Relaxed structures from a DFT study of a free-standing (001) film of 6 cation layers cut from tetragonal (P42/nmc) Hf0.5Zr0.5O2; indexed on a 3.6 × 3.6 × 5.2 Å cell, Hf and Zr in alternate planes, with 1 × (O replaced by 2 Cl) on each face per 26 Å² cell

They can include metastable forms, forms that only their symmetry keeps from distorting, and reference structures, such as a clean host or a free molecule. Many lattices were held, and may come from another functional. Learned potentials proposed many of the starting structures, and made any amorphous part.

A film (4 Cl, 6 Hf, 22 O and 6 Zr atoms), relaxed in r2SCAN+rVV10:
38
Lattice="5.0628 0 0 0 5.0632 0 0 0 32.9" pbc="T T F"
Cl 1.816 4.501 7.008
Cl 4.274 4.257 8.558
O 0.927 1.669 8.851
Zr 1.889 0.092 9.322
Hf 4.801 2.48 10.159
O 3.152 1.344 10.434
O 1.177 3.866 10.899
O 0.695 1.328 11.584
O 3.755 3.613 11.589
Zr 2.385 2.306 12.325
Hf 5.055 4.768 12.644
O 3.461 0.89 13.263
O 1.321 3.525 13.612
O 3.893 3.585 14.133
O 1.003 0.963 14.196
Zr 2.589 4.902 15.02
Hf 0.107 2.472 15.265
O 3.797 1.133 16.048
O 1.24 3.877 16.205
O 3.783 3.696 16.686
O 1.199 1.389 16.878
Hf 4.908 0.037 17.643
Zr 2.442 2.657 17.884
O 1.118 3.963 18.738
O 4.011 1.528 18.753
O 3.703 4.046 19.291
O 1.573 1.624 19.65
Hf 0.01 2.846 20.263
Zr 2.721 0.267 20.587
O 1.324 4.012 21.281
O 4.391 1.236 21.362
O 3.909 3.752 22.007
O 1.949 1.191 22.48
Hf 0.302 0.052 22.75
Zr 3.229 2.431 23.584
O 4.18 0.852 24.071
Cl 0.832 3.327 24.333
Cl 3.29 3.101 25.892

A film (4 Cl, 6 Hf, 22 O and 6 Zr atoms), relaxed in r2SCAN+rVV10:
38
Lattice="5.0628 0 0 0 5.0632 0 0 0 31.4" pbc="T T F"
Cl 3.373 0.401 6.975
Cl 0.893 2.435 7.544
Zr 2.369 0.67 9.126
Hf 4.873 3.199 9.589
O 3.007 3.911 9.585
O 0.578 4.996 9.608
O 3.763 1.549 10.398
O 1.295 2.087 10.569
Hf 0.18 0.645 11.679
O 4.563 3.779 11.653
Zr 2.712 2.919 11.943
O 1.916 4.75 12.146
O 3.851 1.351 13.027
O 1.215 1.874 13.173
O 3.194 3.561 14.04
Zr 2.354 0.329 14.212
Hf 4.866 2.552 14.595
O 0.678 4.363 14.772
O 3.761 1.007 15.626
O 1.3 1.53 15.776
O 4.383 3.237 16.629
Hf 0.195 5.048 16.806
Zr 2.707 2.208 17.189
O 1.867 4.039 17.361
O 3.846 0.663 18.228
O 1.209 1.186 18.373
O 3.145 2.85 19.255
Zr 2.349 4.681 19.458
Hf 4.881 1.892 19.722
O 0.498 3.821 19.748
O 3.766 0.45 20.831
O 1.298 0.988 21.003
O 4.483 2.604 21.793
O 2.053 3.69 21.816
Hf 0.188 4.401 21.812
Zr 2.691 1.867 22.274
Cl 4.167 0.102 23.857
Cl 1.687 2.135 24.425
